Relaxed crystal structures

V2SiSe4 (Pnma), relaxed in r2SCAN:
{"group": "Pnma", "cell": {"a": 13.105, "b": 7.522, "c": 6.173}, "sites": [["V", "4a", 0, 0, 0], ["V", "4c", 0.2358, 0.25, 0.5043], ["Si", "4c", 0.4124, 0.25, 0.0911], ["Se", "4c", 0.409, 0.25, 0.7221], ["Se", "4c", 0.5722, 0.25, 0.2431], ["Se", "8d", 0.3333, 0.0123, 0.2553]]}

CsVSe2 (C2/c), relaxed in r2SCAN:
{"group": "C2/c", "cell": {"a": 11.27, "b": 11.27, "c": 16.826, "beta": 99.63}, "sites": [["Cs", "8f", 0.4625, 0.3132, 0.1039], ["Cs", "8f", 0.2863, 0.061, 0.399], ["V", "8f", 0.1016, 0.1909, 0.1695], ["V", "8f", 0.1414, 0.4339, 0.3309], ["Se", "4e", 0, 0.0607, 0.25], ["Se", "4e", 0, 0.564, 0.25], ["Se", "8f", 0.2094, 0.0627, 0.0873], ["Se", "8f", 0.2518, 0.3121, 0.2506], ["Se", "8f", 0.0418, 0.3124, 0.4204]]}

Ag2V2Te3 (P63/mmc), relaxed in r2SCAN:
{"group": "P6_3/mmc", "cell": {"a": 4.301, "c": 20.649}, "sites": [["Ag", "4f", "1/3", "2/3", 0.0335], ["V", "4e", 0, 0, 0.1791], ["Te", "2c", "1/3", "2/3", 0.25], ["Te", "4f", "1/3", "2/3", 0.6071]]}

Cu2V2Te3 (P63/mmc), relaxed in r2SCAN:
{"group": "P6_3/mmc", "cell": {"a": 4.168, "c": 19.934}, "sites": [["Cu", "4f", "1/3", "2/3", 0.0332], ["V", "4e", 0, 0, 0.1745], ["Te", "2c", "1/3", "2/3", 0.25], ["Te", "4f", "1/3", "2/3", 0.5953]]}

LiAgV2Te3 (P63mc), relaxed in r2SCAN:
{"group": "P6_3mc", "cell": {"a": 4.296, "c": 20.264}, "sites": [["Li", "2b", "1/3", "2/3", 0.467], ["Ag", "2b", "1/3", "2/3", 0.0419], ["V", "2a", 0, 0, 0.1867], ["V", "2a", 0, 0, 0.3317], ["Te", "2b", "1/3", "2/3", 0.259], ["Te", "2b", "1/3", "2/3", 0.6113], ["Te", "2b", "1/3", "2/3", 0.9051]]}

AgScV2Te4 (P21/m), relaxed in r2SCAN:
{"group": "P2_1/m", "cell": {"a": 7.188, "b": 4.194, "c": 13.57, "beta": 91.21}, "sites": [["Ag", "2e", 0.6115, 0.25, 0.9544], ["Sc", "2e", 0.2217, 0.25, 0.2476], ["V", "2e", 0.2594, 0.25, 0.5011], ["V", "2e", 0.2513, 0.25, 0.7254], ["Te", "2e", 0.5852, 0.25, 0.1595], ["Te", "2e", 0.9548, 0.25, 0.863], ["Te", "2e", 0.9131, 0.25, 0.3912], ["Te", "2e", 0.5933, 0.25, 0.6173]]}

LuAgV2Te4 (P21/m), relaxed in r2SCAN:
{"group": "P2_1/m", "cell": {"a": 7.25, "b": 4.241, "c": 13.636, "beta": 91.18}, "sites": [["Ag", "2e", 0.6091, 0.25, 0.9515], ["Lu", "2e", 0.2236, 0.25, 0.2453], ["V", "2e", 0.2579, 0.25, 0.5008], ["V", "2e", 0.2497, 0.25, 0.7266], ["Te", "2e", 0.5936, 0.25, 0.1566], ["Te", "2e", 0.9594, 0.25, 0.8684], ["Te", "2e", 0.9104, 0.25, 0.392], ["Te", "2e", 0.59, 0.25, 0.6155]]}

Ag2ZrV5Te8 (P-1), relaxed in r2SCAN:
{"group": "P-1", "cell": {"a": 7.194, "b": 8.27, "c": 13.6, "alpha": 89.98, "beta": 91.01, "gamma": 89.79}, "sites": [["Ag", "2i", 0.6139, 0.1171, 0.9527], ["Ag", "2i", 0.6129, 0.6314, 0.9644], ["Zr", "2i", 0.2177, 0.1245, 0.2449], ["V", "2i", 0.2302, 0.6237, 0.2681], ["V", "2i", 0.258, 0.1231, 0.4998], ["V", "2i", 0.2484, 0.626, 0.4971], ["V", "2i", 0.25, 0.1226, 0.7264], ["V", "2i", 0.2457, 0.6266, 0.7261], ["Te", "2i", 0.586, 0.1272, 0.1579], ["Te", "2i", 0.5729, 0.6234, 0.1668], ["Te", "2i", 0.9473, 0.1373, 0.8573], ["Te", "2i", 0.9421, 0.6132, 0.8582], ["Te", "2i", 0.9177, 0.1239, 0.39], ["Te", "2i", 0.9082, 0.6254, 0.389], ["Te", "2i", 0.5885, 0.1259, 0.6176], ["Te", "2i", 0.5857, 0.6264, 0.6148]]}

AgScV2Te4 (P21/m), relaxed in HSE06:
{"group": "P2_1/m", "cell": {"a": 7.228, "b": 4.198, "c": 13.621, "beta": 91.31}, "sites": [["Ag", "2e", 0.6157, 0.25, 0.9545], ["Sc", "2e", 0.2259, 0.25, 0.2479], ["V", "2e", 0.2559, 0.25, 0.5012], ["V", "2e", 0.2546, 0.25, 0.727], ["Te", "2e", 0.5837, 0.25, 0.1589], ["Te", "2e", 0.9522, 0.25, 0.8593], ["Te", "2e", 0.9133, 0.25, 0.3897], ["Te", "2e", 0.5935, 0.25, 0.616]]}

AgScV2Te4 (R3m), relaxed in r2SCAN:
{"group": "R3m", "cell": {"a": 4.195, "c": 41.263}, "sites": [["Ag", "3a", 0, 0, 0.9344], ["Sc", "3a", 0, 0, 0.7054], ["V", "3a", 0, 0, 0.1226], ["V", "3a", 0, 0, 0.1949], ["Te", "3a", 0, 0, 0.0009], ["Te", "3a", 0, 0, 0.4156], ["Te", "3a", 0, 0, 0.8238], ["Te", "3a", 0, 0, 0.5646]]}

AgScV2Te4 (P2/m), relaxed in r2SCAN:
{"group": "P2/m", "cell": {"a": 7.256, "b": 4.191, "c": 6.521, "beta": 90.39}, "sites": [["V", "1a", 0, 0, 0], ["V", "1c", 0, 0, 0.5], ["Ag", "1e", 0.5, 0.5, 0], ["Sc", "1h", 0.5, 0.5, 0.5], ["Te", "2m", 0.3225, 0, 0.256], ["Te", "2n", 0.8444, 0.5, 0.2491]]}

AgScV2Te4 (Pmna), relaxed in r2SCAN:
{"group": "Pmna", "cell": {"a": 8.427, "b": 7.256, "c": 6.49}, "sites": [["Ag", "2a", 0, 0, 0], ["Sc", "2b", 0.5, 0, 0], ["V", "4f", 0.2497, 0.5, 0], ["Te", "4h", 0, 0.3446, 0.2538], ["Te", "4g", 0.25, 0.8229, 0.25]]}
